Relaxed structures: P6/mmm ZrB2(11-20) on Pnma YAlO3(001)

2 cells of ZrB2(11-20) on 1 of YAlO3(001), with [1-100] along [100]; the film is strained by +3.7% and −3.2% in the plane and −0.7% along its normal. The learned potential PET-MAD placed the film on the substrate, for up to three pairs of terminations. DFT then relaxed up to 6 Å on each side of the interface, with the rest of the substrate held and the rest of the film rigid, and the same atoms of each slab alone.

The interface (14 Al, 32 B, 42 O, 14 Y and 16 Zr atoms), relaxed in r2SCAN+rVV10:
118
Lattice="5.3082 0 0 0 7.3587 0 0 0 43.2" pbc="T T F"
O 1.717 0.129 6.761
O 1.718 3.551 6.759
O 0.017 5.519 7.301
Y 2.765 1.843 7.596
Y 2.428 5.521 7.567
Al 0.158 3.725 7.723
Al 0.158 7.313 7.724
O 5.098 1.84 7.793
O 3.788 3.954 8.686
O 3.788 7.083 8.688
O 1.081 3.957 9.277
O 1.083 7.078 9.275
O 2.512 1.839 9.808
Al 2.664 0.001 10.24
Al 2.664 3.677 10.241
Y 5.016 5.519 10.154
Y 0.253 1.84 10.294
O 2.791 5.518 10.666
O 4.205 0.337 11.312
O 4.205 3.342 11.312
O 1.565 0.328 11.783
O 1.565 3.351 11.783
O 0.111 5.519 12.398
Al 0 0 12.827
Y 2.93 1.84 12.766
Al 0 3.679 12.827
Y 2.378 5.519 12.888
O 5.197 1.84 13.257
O 3.752 4.001 13.893
O 3.752 7.037 13.893
O 1.098 4.001 14.345
O 1.098 7.037 14.345
O 2.543 1.84 14.982
Al 2.654 0 15.411
Al 2.654 3.679 15.411
Y 5.032 5.519 15.35
Y 0.276 1.84 15.472
O 2.765 5.519 15.841
O 4.21 0.322 16.477
O 4.21 3.357 16.477
O 1.556 0.322 16.929
O 1.556 3.357 16.929
O 0.111 5.519 17.566
Y 2.93 1.84 17.934
Al 0 0 17.995
Al 0 3.679 17.995
Y 2.378 5.519 18.056
O 5.197 1.84 18.424
O 3.746 4.012 19.043
O 3.746 7.026 19.043
O 1.111 3.99 19.524
O 1.111 7.049 19.524
O 2.554 1.84 20.176
Y 5.014 5.519 20.493
Y 0.282 1.84 20.608
Al 2.68 3.682 20.612
Al 2.68 7.356 20.612
O 2.748 5.519 21.06
O 4.309 0.201 21.527
O 4.309 3.479 21.527
O 1.606 0.287 22.176
O 1.606 3.392 22.176
O 0.131 5.519 22.938
Al 5.289 0.037 23.034
Al 5.289 3.642 23.034
O 5.15 1.84 23.389
Y 2.361 5.519 23.362
Y 2.536 1.84 23.554
O 3.809 3.891 24.143
O 3.809 7.148 24.143
B 1.421 3.707 25.432
Zr 4.979 5.519 25.443
B 1.421 7.331 25.432
Zr 5.052 1.84 25.546
B 3.143 3.711 25.497
B 3.143 7.328 25.497
Zr 2.339 1.84 26.965
B 0.568 3.689 27
B 4.118 3.692 26.997
Zr 2.312 5.519 26.989
B 0.568 7.35 27
B 4.118 7.346 26.997
Zr 4.999 1.84 28.599
B 1.457 3.681 28.591
B 3.225 3.683 28.585
Zr 4.994 5.519 28.59
B 1.457 7.358 28.591
B 3.225 7.355 28.585
Zr 2.347 1.84 30.151
B 0.573 3.682 30.163
B 4.115 3.682 30.163
Zr 2.346 5.519 30.158
B 0.573 7.357 30.163
B 4.115 7.356 30.163
B 1.461 0.001 31.738
B 3.228 0.001 31.738
Zr 4.999 1.84 31.737
B 1.461 3.68 31.738
B 3.228 3.68 31.738
Zr 4.999 5.519 31.737
B 0.575 -0.001 33.295
B 4.115 0 33.297
Zr 2.345 1.839 33.314
B 0.575 3.679 33.295
B 4.115 3.679 33.297
Zr 2.345 5.519 33.314
B 3.221 -0.001 34.878
Zr 4.999 1.838 34.885
B 1.469 3.678 34.879
B 3.221 3.679 34.878
Zr 4.999 5.518 34.885
B 1.469 7.357 34.879
B 0.527 0 36.345
B 0.527 3.679 36.345
B 4.163 3.677 36.346
B 4.163 7.356 36.346
Zr 2.345 1.839 36.484
Zr 2.345 5.518 36.484

The strained slab of P6/mmm ZrB2(11-20) alone (32 B and 16 Zr atoms), relaxed in r2SCAN+rVV10:
48
Lattice="5.3082 0 0 0 7.3587 0 0 0 25.6" pbc="T T F"
Zr 4.978 1.841 7.236
Zr 4.978 5.52 7.236
B 1.497 0.001 7.381
B 3.151 0.001 7.381
B 1.497 3.681 7.381
B 3.151 3.681 7.381
B 0.537 0.001 8.833
B 4.111 0.001 8.833
Zr 2.324 1.841 8.83
B 0.537 3.681 8.833
B 4.111 3.681 8.833
Zr 2.324 5.521 8.83
B 1.439 0.002 10.434
B 3.209 0.002 10.434
Zr 4.978 1.841 10.436
B 1.439 3.681 10.434
B 3.209 3.681 10.434
Zr 4.978 5.521 10.436
B 0.554 0.002 12.007
B 4.094 0.002 12.007
Zr 2.324 1.841 12.019
B 0.554 3.681 12.007
B 4.094 3.681 12.007
Zr 2.324 5.521 12.019
B 1.44 0.002 13.583
B 3.208 0.002 13.583
Zr 4.978 1.841 13.583
B 1.44 3.681 13.583
B 3.208 3.681 13.583
Zr 4.978 5.52 13.583
B 0.554 0.001 15.141
B 4.094 0.001 15.142
B 0.554 3.68 15.141
B 4.094 3.68 15.142
Zr 2.324 1.841 15.16
Zr 2.324 5.52 15.16
B 1.448 0 16.724
B 3.2 0.001 16.724
Zr 4.978 1.84 16.73
B 1.448 3.679 16.724
B 3.2 3.68 16.724
Zr 4.978 5.519 16.73
B 0.506 0.002 18.19
B 0.506 3.681 18.19
B 4.143 3.678 18.191
B 4.143 7.358 18.191
Zr 2.324 1.84 18.329
Zr 2.324 5.519 18.329

The interface (14 Al, 32 B, 42 O, 14 Y and 16 Zr atoms), relaxed in r2SCAN+rVV10:
118
Lattice="5.3082 0 0 0 7.3587 0 0 0 43.2" pbc="T T F"
O 3.392 0.106 6.62
O 1.704 3.605 6.708
O 0.145 5.619 7.22
Y 2.457 5.644 7.547
Y 2.761 1.975 7.605
Al 4.95 7.308 7.648
Al 0.192 3.791 7.691
O 5.194 1.831 7.813
O 3.8 3.99 8.577
O 3.868 6.945 9.002
O 1.193 7.127 9.033
O 1.087 3.94 9.273
O 2.57 1.857 9.834
Y 5.096 5.529 10.209
Y 0.251 1.824 10.261
Al 2.662 3.687 10.275
Al 2.661 7.352 10.28
O 2.75 5.495 10.723
O 4.232 3.365 11.302
O 4.185 0.361 11.4
O 1.52 0.319 11.745
O 1.568 3.343 11.809
O 0.111 5.519 12.427
Y 2.93 1.84 12.796
Al 0 0 12.856
Al 0 3.679 12.856
Y 2.378 5.519 12.917
O 5.197 1.84 13.286
O 3.752 4.001 13.923
O 3.752 7.037 13.923
O 1.098 4.001 14.374
O 1.098 7.037 14.374
O 2.543 1.84 15.011
Al 2.654 0 15.44
Al 2.654 3.679 15.44
Y 5.032 5.519 15.38
Y 0.276 1.84 15.501
O 2.765 5.519 15.87
O 4.21 0.322 16.507
O 4.21 3.357 16.507
O 1.556 0.322 16.958
O 1.556 3.357 16.958
O 0.111 5.519 17.595
Al 0 0 18.024
Y 2.93 1.84 17.963
Al 0 3.679 18.024
Y 2.378 5.519 18.085
O 5.197 1.84 18.454
O 3.749 4.018 19.079
O 3.75 7.028 19.088
O 1.108 3.986 19.563
O 1.105 7.043 19.551
O 2.562 1.849 20.166
Y 5.011 5.507 20.52
Al 2.671 0.01 20.636
Y 0.297 1.842 20.633
Al 2.684 3.672 20.65
O 2.752 5.515 21.106
O 4.258 0.226 21.621
O 4.298 3.432 21.582
O 1.618 0.384 22.137
O 1.628 3.351 22.225
O 0.145 5.513 22.816
Al 0.042 0.028 23.014
Al 0.018 3.641 23.067
Y 2.444 5.542 23.397
O 5.085 1.823 23.496
Y 2.718 1.864 23.602
O 3.936 3.987 24.231
O 1.015 7.118 24.495
B 1.656 3.631 25.565
B 3.388 3.634 25.61
Zr 5.212 5.436 25.635
B 3.473 7.239 25.574
Zr 5.275 1.697 25.672
B 1.785 7.253 25.728
Zr 2.599 1.766 27.104
B 0.799 3.59 27.128
B 4.357 3.597 27.122
B 4.366 7.256 27.143
Zr 2.578 5.415 27.159
B 0.821 7.259 27.197
Zr 5.236 1.753 28.746
B 1.695 3.586 28.738
B 3.463 3.588 28.723
Zr 5.235 5.421 28.744
B 3.468 7.269 28.743
B 1.7 7.27 28.751
Zr 2.583 1.751 30.3
B 0.812 3.588 30.314
B 4.353 3.588 30.308
Zr 2.583 5.425 30.313
B 0.811 7.268 30.319
B 4.354 7.267 30.317
Zr 5.236 1.749 31.888
B 1.698 3.589 31.889
B 3.466 3.589 31.888
Zr 5.236 5.428 31.888
B 1.698 7.268 31.889
B 3.466 7.268 31.888
B 0.812 3.588 33.446
B 4.352 3.588 33.447
B 0.812 7.267 33.446
B 4.352 7.268 33.447
Zr 2.582 1.748 33.465
Zr 2.582 5.428 33.465
Zr 5.236 1.747 35.035
B 1.706 3.587 35.03
B 3.458 3.588 35.029
Zr 5.236 5.427 35.035
B 1.706 7.266 35.03
B 3.458 7.267 35.029
B 0.764 3.589 36.496
B 4.4 3.586 36.496
B 0.764 7.268 36.496
B 4.4 7.265 36.496
Zr 2.582 1.748 36.635
Zr 2.582 5.427 36.635
